Relaxed surfaces of Ag3MgLi (P4/mmm)

Miller indices refer to the conventional cell with roughly a = 3.2 Å, c = 16.2 Å. A slab's termination, or an adsorbate's site, needn't be the most stable one. Unless it was free, the lattice is the bulk crystal's, which may come from another functional.

A (110) slab (24 Ag, 8 Li and 8 Mg atoms), relaxed in r2SCAN:
40
Lattice="4.6201 0 0 0 15.8543 0 0 0 21.3302" pbc="T T F"
Li 0 6.376 6.843
Li 0 9.478 6.843
Mg 0 3.184 7.023
Mg 0 12.671 7.023
Ag 0 0 7.068
Ag 2.31 1.599 7.351
Ag 2.31 4.932 7.422
Ag 2.31 10.922 7.422
Ag 2.31 14.256 7.351
Ag 2.31 7.927 7.455
Ag 0 7.927 9.212
Ag 0 4.942 9.279
Ag 0 10.912 9.279
Ag 0 1.663 9.361
Ag 0 14.191 9.361
Mg 2.31 3.281 9.64
Mg 2.31 12.574 9.64
Ag 2.31 0 9.701
Li 2.31 6.435 9.731
Li 2.31 9.419 9.731
Ag 0 0 11.629
Li 0 6.435 11.599
Li 0 9.419 11.599
Mg 0 3.281 11.691
Mg 0 12.574 11.691
Ag 2.31 1.663 11.969
Ag 2.31 14.191 11.969
Ag 2.31 4.942 12.052
Ag 2.31 7.927 12.118
Ag 2.31 10.912 12.052
Ag 0 4.932 13.908
Ag 0 7.927 13.875
Ag 0 10.922 13.908
Ag 0 1.599 13.979
Ag 0 14.256 13.979
Ag 2.31 0 14.262
Mg 2.31 3.184 14.308
Mg 2.31 12.671 14.308
Li 2.31 6.376 14.488
Li 2.31 9.478 14.488

A (110) slab with O added as an adsorbate (48 Ag, 16 Li, 16 Mg and 1 O atoms), relaxed in r2SCAN with the first 40 atoms held:
81
Lattice="9.2403 0 0 0 15.8543 0 0 0 21.3302" pbc="T T F"
Li 0 6.376 5.593
Li 4.62 6.376 5.593
Li 0 9.478 5.593
Li 4.62 9.478 5.593
Ag 0 0 5.818
Ag 4.62 0 5.818
Mg 0 3.184 5.773
Mg 4.62 3.184 5.773
Mg 0 12.671 5.773
Mg 4.62 12.671 5.773
Ag 2.31 1.599 6.101
Ag 6.93 1.599 6.101
Ag 2.31 14.256 6.101
Ag 6.93 14.256 6.101
Ag 2.31 4.932 6.172
Ag 6.93 4.932 6.172
Ag 2.31 7.927 6.205
Ag 6.93 7.927 6.205
Ag 2.31 10.922 6.172
Ag 6.93 10.922 6.172
Ag 0 4.942 8.029
Ag 4.62 4.942 8.029
Ag 0 7.927 7.962
Ag 4.62 7.927 7.962
Ag 0 10.912 8.029
Ag 4.62 10.912 8.029
Ag 0 1.663 8.111
Ag 4.62 1.663 8.111
Ag 0 14.191 8.111
Ag 4.62 14.191 8.111
Mg 2.31 3.281 8.39
Mg 6.93 3.281 8.39
Mg 2.31 12.574 8.39
Mg 6.93 12.574 8.39
Ag 2.31 0 8.451
Ag 6.93 0 8.451
Li 2.31 6.435 8.481
Li 6.93 6.435 8.481
Li 2.31 9.419 8.481
Li 6.93 9.419 8.481
Li 0.014 9.422 10.345
Li 4.606 9.422 10.345
Li 4.631 6.428 10.372
Li 9.23 6.428 10.372
Mg 4.624 12.589 10.438
Mg 9.237 12.589 10.438
Ag 0.03 15.835 10.371
Ag 4.59 15.835 10.371
Mg 4.66 3.289 10.467
Mg 9.201 3.289 10.467
Ag 6.93 1.613 10.723
Ag 2.31 14.17 10.718
Ag 6.93 14.189 10.714
Ag 2.31 1.729 10.761
Ag 2.31 4.894 10.781
Ag 2.31 10.936 10.793
Ag 6.93 10.933 10.81
Ag 6.93 4.972 10.911
Ag 2.31 7.904 10.905
Ag 6.93 7.961 10.878
Ag 4.627 7.97 12.623
Ag 9.234 7.97 12.623
Ag 4.657 1.519 12.722
Ag 9.203 1.519 12.722
Ag 0.025 4.921 12.747
Ag 4.595 4.921 12.747
Ag 0 10.957 12.668
Ag 4.62 10.957 12.668
Ag 0.007 14.244 12.745
Ag 4.613 14.244 12.745
Mg 6.93 3.187 13.047
Ag 2.31 15.831 13.016
Mg 2.31 12.669 13.069
Mg 6.93 12.685 13.072
Ag 6.93 15.79 13.059
Li 6.93 6.37 13.221
Li 2.31 9.491 13.191
Mg 2.31 2.908 13.308
Li 6.93 9.492 13.251
O 2.31 4.768 13.414
Li 2.31 6.494 13.449

A (110) slab with O added as an adsorbate (48 Ag, 16 Li, 16 Mg and 1 O atoms), relaxed in r2SCAN with the first 40 atoms held:
81
Lattice="9.2403 0 0 0 15.8543 0 0 0 21.3302" pbc="T T F"
Li 0 6.376 5.593
Li 4.62 6.376 5.593
Li 0 9.478 5.593
Li 4.62 9.478 5.593
Ag 0 0 5.818
Ag 4.62 0 5.818
Mg 0 3.184 5.773
Mg 4.62 3.184 5.773
Mg 0 12.671 5.773
Mg 4.62 12.671 5.773
Ag 2.31 1.599 6.101
Ag 6.93 1.599 6.101
Ag 2.31 14.256 6.101
Ag 6.93 14.256 6.101
Ag 2.31 4.932 6.172
Ag 6.93 4.932 6.172
Ag 2.31 7.927 6.205
Ag 6.93 7.927 6.205
Ag 2.31 10.922 6.172
Ag 6.93 10.922 6.172
Ag 0 4.942 8.029
Ag 4.62 4.942 8.029
Ag 0 7.927 7.962
Ag 4.62 7.927 7.962
Ag 0 10.912 8.029
Ag 4.62 10.912 8.029
Ag 0 1.663 8.111
Ag 4.62 1.663 8.111
Ag 0 14.191 8.111
Ag 4.62 14.191 8.111
Mg 2.31 3.281 8.39
Mg 6.93 3.281 8.39
Mg 2.31 12.574 8.39
Mg 6.93 12.574 8.39
Ag 2.31 0 8.451
Ag 6.93 0 8.451
Li 2.31 6.435 8.481
Li 6.93 6.435 8.481
Li 2.31 9.419 8.481
Li 6.93 9.419 8.481
Li 0 6.544 10.225
Li 4.62 9.434 10.334
Li 0 9.487 10.311
Mg 4.62 3.306 10.387
Li 4.62 6.466 10.429
Mg 4.62 12.544 10.393
Mg 0 12.555 10.403
Ag 0 15.853 10.363
Ag 4.62 15.819 10.472
Ag 2.359 1.656 10.703
Ag 6.881 1.656 10.703
Mg 0 3.242 10.702
Ag 2.294 14.15 10.695
Ag 6.946 14.15 10.695
Ag 2.327 4.977 10.796
Ag 6.913 4.977 10.796
Ag 2.307 10.907 10.827
Ag 6.934 10.907 10.827
Ag 2.292 7.955 10.887
Ag 6.948 7.955 10.887
Ag 0 5.587 12.551
Ag 4.62 8.112 12.628
Ag 0 8.254 12.635
Ag 4.62 4.73 12.713
Ag 4.62 11.007 12.69
Ag 0 11.057 12.707
Ag 4.62 14.025 12.727
Ag 0 14.124 12.721
Ag 4.62 1.823 12.764
O 0 3.278 12.806
Ag 0 0.964 12.95
Mg 1.977 3.168 13.013
Mg 7.264 3.168 13.013
Ag 2.515 15.789 12.961
Ag 6.725 15.789 12.961
Mg 2.286 12.665 13.108
Mg 6.955 12.665 13.108
Li 2.511 6.47 13.21
Li 6.729 6.47 13.21
Li 2.319 9.558 13.309
Li 6.921 9.558 13.309

A (110) slab with O2H added as an adsorbate (48 Ag, 1 H, 16 Li, 16 Mg and 2 O atoms), relaxed in r2SCAN with the first 40 atoms held:
83
Lattice="9.2403 0 0 0 15.8543 0 0 0 21.3302" pbc="T T F"
Li 0 6.376 5.593
Li 4.62 6.376 5.593
Li 0 9.478 5.593
Li 4.62 9.478 5.593
Ag 0 0 5.818
Ag 4.62 0 5.818
Mg 0 3.184 5.773
Mg 4.62 3.184 5.773
Mg 0 12.671 5.773
Mg 4.62 12.671 5.773
Ag 2.31 1.599 6.101
Ag 6.93 1.599 6.101
Ag 2.31 14.256 6.101
Ag 6.93 14.256 6.101
Ag 2.31 4.932 6.172
Ag 6.93 4.932 6.172
Ag 2.31 7.927 6.205
Ag 6.93 7.927 6.205
Ag 2.31 10.922 6.172
Ag 6.93 10.922 6.172
Ag 0 4.942 8.029
Ag 4.62 4.942 8.029
Ag 0 7.927 7.962
Ag 4.62 7.927 7.962
Ag 0 10.912 8.029
Ag 4.62 10.912 8.029
Ag 0 1.663 8.111
Ag 4.62 1.663 8.111
Ag 0 14.191 8.111
Ag 4.62 14.191 8.111
Mg 2.31 3.281 8.39
Mg 6.93 3.281 8.39
Mg 2.31 12.574 8.39
Mg 6.93 12.574 8.39
Ag 2.31 0 8.451
Ag 6.93 0 8.451
Li 2.31 6.435 8.481
Li 6.93 6.435 8.481
Li 2.31 9.419 8.481
Li 6.93 9.419 8.481
Li 0.005 6.457 10.332
Li 4.619 6.461 10.316
Li 0.017 9.416 10.342
Li 4.605 9.412 10.347
Mg 0.006 12.583 10.439
Mg 4.62 12.581 10.444
Ag 0.018 15.843 10.38
Ag 4.604 15.85 10.371
Mg 0.001 3.283 10.455
Mg 4.629 3.262 10.463
Ag 6.936 1.641 10.704
Ag 2.317 14.185 10.716
Ag 6.931 14.187 10.709
Ag 2.304 1.705 10.768
Ag 2.32 4.925 10.827
Ag 6.953 4.968 10.765
Ag 2.313 10.893 10.816
Ag 6.934 10.921 10.803
Ag 6.925 7.948 10.864
Ag 2.304 7.856 10.96
Ag 4.697 5.029 12.569
Ag 9.147 5 12.621
Ag 4.616 7.941 12.633
Ag 9.229 7.959 12.63
Ag 4.651 1.526 12.736
Ag 0.004 1.582 12.71
Ag 0.004 10.938 12.664
Ag 4.62 10.919 12.661
Ag 0.017 14.244 12.738
Ag 4.63 14.268 12.736
Mg 6.908 3.182 13.023
Ag 2.313 15.842 13.019
Ag 6.962 15.83 13.016
Mg 2.327 12.67 13.055
Mg 6.931 12.679 13.056
Mg 2.405 3.111 13.21
Li 6.924 6.435 13.24
Li 2.307 9.459 13.239
Li 6.927 9.49 13.233
Li 2.275 6.203 13.665
O 1.701 4.542 14.367
O 2.713 5.206 15.285
H 2.185 5.255 16.093

A (110) slab with O2H added as an adsorbate (48 Ag, 1 H, 16 Li, 16 Mg and 2 O atoms), relaxed in r2SCAN with the first 40 atoms held:
83
Lattice="9.2403 0 0 0 15.8543 0 0 0 21.3302" pbc="T T F"
Li 0 6.376 5.593
Li 4.62 6.376 5.593
Li 0 9.478 5.593
Li 4.62 9.478 5.593
Ag 0 0 5.818
Ag 4.62 0 5.818
Mg 0 3.184 5.773
Mg 4.62 3.184 5.773
Mg 0 12.671 5.773
Mg 4.62 12.671 5.773
Ag 2.31 1.599 6.101
Ag 6.93 1.599 6.101
Ag 2.31 14.256 6.101
Ag 6.93 14.256 6.101
Ag 2.31 4.932 6.172
Ag 6.93 4.932 6.172
Ag 2.31 7.927 6.205
Ag 6.93 7.927 6.205
Ag 2.31 10.922 6.172
Ag 6.93 10.922 6.172
Ag 0 4.942 8.029
Ag 4.62 4.942 8.029
Ag 0 7.927 7.962
Ag 4.62 7.927 7.962
Ag 0 10.912 8.029
Ag 4.62 10.912 8.029
Ag 0 1.663 8.111
Ag 4.62 1.663 8.111
Ag 0 14.191 8.111
Ag 4.62 14.191 8.111
Mg 2.31 3.281 8.39
Mg 6.93 3.281 8.39
Mg 2.31 12.574 8.39
Mg 6.93 12.574 8.39
Ag 2.31 0 8.451
Ag 6.93 0 8.451
Li 2.31 6.435 8.481
Li 6.93 6.435 8.481
Li 2.31 9.419 8.481
Li 6.93 9.419 8.481
Li 4.635 6.439 10.349
Li 0.017 9.421 10.334
Li 4.611 9.421 10.331
Li 9.238 6.437 10.355
Mg 0.004 12.568 10.413
Mg 4.626 12.568 10.413
Ag 4.601 15.825 10.358
Ag 0.056 15.851 10.393
Mg 4.662 3.284 10.473
Mg 9.216 3.275 10.465
Ag 6.961 1.608 10.734
Ag 2.316 14.169 10.727
Ag 6.943 14.175 10.696
Ag 2.326 1.712 10.834
Ag 2.312 4.887 10.78
Ag 2.316 10.932 10.785
Ag 6.933 10.919 10.797
Ag 6.944 4.987 10.866
Ag 2.312 7.915 10.895
Ag 6.935 7.965 10.859
Ag 4.624 7.993 12.604
Ag 9.235 7.994 12.605
Ag 4.672 1.494 12.666
Ag 9.141 1.555 12.718
Ag 0.02 4.959 12.697
Ag 4.591 5.006 12.696
Ag -0.001 10.951 12.655
Ag 4.617 10.954 12.653
Ag 4.63 14.191 12.714
Ag 9.228 14.182 12.704
Mg 6.868 3.237 13.007
Ag 6.924 15.757 13.035
Mg 2.306 12.648 13.067
Mg 6.927 12.658 13.063
Ag 2.322 15.699 13.056
Li 6.938 6.386 13.181
Li 2.309 9.5 13.186
Li 6.929 9.491 13.242
O 2.276 4.83 13.342
Mg 2.438 2.976 13.483
Li 2.293 6.55 13.459
O 1.545 1.641 14.492
H 1.207 1.48 15.373

A (110) slab (48 Ag, 16 Li and 16 Mg atoms), relaxed in r2SCAN with the first 40 atoms held:
80
Lattice="9.2403 0 0 0 15.8543 0 0 0 21.3302" pbc="T T F"
Li 0 6.376 5.593
Li 4.62 6.376 5.593
Li 0 9.478 5.593
Li 4.62 9.478 5.593
Ag 0 0 5.818
Ag 4.62 0 5.818
Mg 0 3.184 5.773
Mg 4.62 3.184 5.773
Mg 0 12.671 5.773
Mg 4.62 12.671 5.773
Ag 2.31 1.599 6.101
Ag 6.93 1.599 6.101
Ag 2.31 14.256 6.101
Ag 6.93 14.256 6.101
Ag 2.31 4.932 6.172
Ag 6.93 4.932 6.172
Ag 2.31 7.927 6.205
Ag 6.93 7.927 6.205
Ag 2.31 10.922 6.172
Ag 6.93 10.922 6.172
Ag 0 4.942 8.029
Ag 4.62 4.942 8.029
Ag 0 7.927 7.962
Ag 4.62 7.927 7.962
Ag 0 10.912 8.029
Ag 4.62 10.912 8.029
Ag 0 1.663 8.111
Ag 4.62 1.663 8.111
Ag 0 14.191 8.111
Ag 4.62 14.191 8.111
Mg 2.31 3.281 8.39
Mg 6.93 3.281 8.39
Mg 2.31 12.574 8.39
Mg 6.93 12.574 8.39
Ag 2.31 0 8.451
Ag 6.93 0 8.451
Li 2.31 6.435 8.481
Li 6.93 6.435 8.481
Li 2.31 9.419 8.481
Li 6.93 9.419 8.481
Ag 4.616 -0.001 10.387
Ag 9.236 0 10.388
Mg 4.616 3.266 10.446
Mg 9.236 3.265 10.445
Li 4.615 6.438 10.354
Li 9.236 6.437 10.355
Li 4.615 9.416 10.353
Li 9.236 9.416 10.353
Mg 4.616 12.588 10.445
Mg 9.237 12.588 10.445
Ag 2.306 1.662 10.715
Ag 6.925 1.661 10.715
Ag 2.305 14.192 10.715
Ag 6.925 14.192 10.715
Ag 2.304 4.938 10.811
Ag 6.925 4.937 10.813
Ag 2.305 10.914 10.811
Ag 6.925 10.915 10.811
Ag 2.304 7.927 10.879
Ag 6.924 7.927 10.879
Ag 4.613 7.927 12.632
Ag 9.233 7.927 12.632
Ag 4.612 1.582 12.743
Ag 9.231 1.585 12.745
Ag 4.614 4.922 12.662
Ag 9.232 4.919 12.664
Ag 4.613 10.93 12.662
Ag 9.233 10.93 12.662
Ag 4.612 14.269 12.743
Ag 9.232 14.268 12.743
Ag 6.922 -0.002 13.012
Ag 2.3 15.853 13.012
Mg 2.304 3.169 13.063
Mg 6.921 3.169 13.061
Mg 2.303 12.681 13.058
Mg 6.922 12.681 13.059
Li 2.302 6.375 13.235
Li 6.924 6.376 13.238
Li 2.303 9.476 13.24
Li 6.924 9.477 13.239
